Relaxed point defects in Rb2Ba22Si8O39 (P4/m)

Each is one defect in a periodic cell, named by the atoms that it adds and removes. Nearby atoms may have rearranged, and its site needn't be the most stable one. Unless it was free, the lattice is the bulk crystal's, which may come from another functional.

One interstitial O atom (Ba22O40Rb2Si8, net moment 2 μB), relaxed in r2SCAN with the lattice free:
72
Lattice="7.3171 0.0016 0.0002 0.0016 7.3183 0 0.0005 0.0001 22.5057" pbc="T T T"
O 4.522 0.988 1.788
O 0.985 2.811 1.785
O 6.35 4.529 1.784
O 2.815 6.35 1.786
Rb 0.008 0.01 2.815
Si 3.667 0.01 2.789
Si 0.009 3.669 2.785
Ba 3.668 3.67 2.756
O 2.774 0.942 3.811
O 6.391 2.78 3.807
O 0.943 4.561 3.807
O 4.56 6.396 3.812
Ba 1.335 2.313 5.549
Ba 5.029 1.342 5.552
O 3.667 3.67 5.617
Ba 6 5.027 5.551
Ba 2.306 5.998 5.553
O 0.008 0.01 5.804
O 2.774 0.975 7.437
O 6.363 2.776 7.436
O 0.974 4.564 7.437
O 4.561 6.362 7.437
Ba 0.008 0.011 8.437
Si 3.667 0.01 8.416
Si 0.009 3.669 8.415
Ba 3.667 3.673 8.37
O 4.619 0.907 9.416
O 0.908 2.721 9.416
O 6.425 4.62 9.414
O 2.719 6.43 9.417
O 0.009 0.01 11.233
Ba 2.329 1.353 11.233
Ba 5.991 2.338 11.233
O 3.668 3.67 11.233
Ba 1.345 5.001 11.233
Ba 5.007 5.986 11.233
O 4.617 0.909 13.049
O 2.717 6.432 13.05
O 0.911 2.719 13.052
O 6.428 4.618 13.051
Ba 0.01 0.008 14.029
Si 3.667 0.011 14.05
Si 0.01 3.668 14.051
Ba 3.669 3.666 14.096
O 2.775 0.977 15.03
O 6.362 2.775 15.029
O 0.973 4.563 15.03
O 4.562 6.364 15.03
O 0.01 0.009 16.662
O 3.669 3.669 16.849
Ba 5.03 1.341 16.913
Ba 1.336 2.312 16.915
Ba 6.001 5.026 16.918
Ba 2.307 5.997 16.914
O 2.776 0.943 18.654
O 6.393 2.778 18.659
O 0.945 4.559 18.659
O 4.562 6.397 18.655
Rb 0.01 0.009 19.651
Si 3.667 0.011 19.677
Si 0.01 3.668 19.681
Ba 3.668 3.669 19.71
O 4.521 0.989 20.68
O 0.986 2.811 20.682
O 6.351 4.528 20.681
O 2.814 6.351 20.678
O 0.009 0.01 22.486
Ba 2.289 1.328 22.487
Ba 6.005 2.295 22.486
O 3.668 3.67 22.486
Ba 1.332 5.045 22.486
Ba 5.048 6.011 22.485
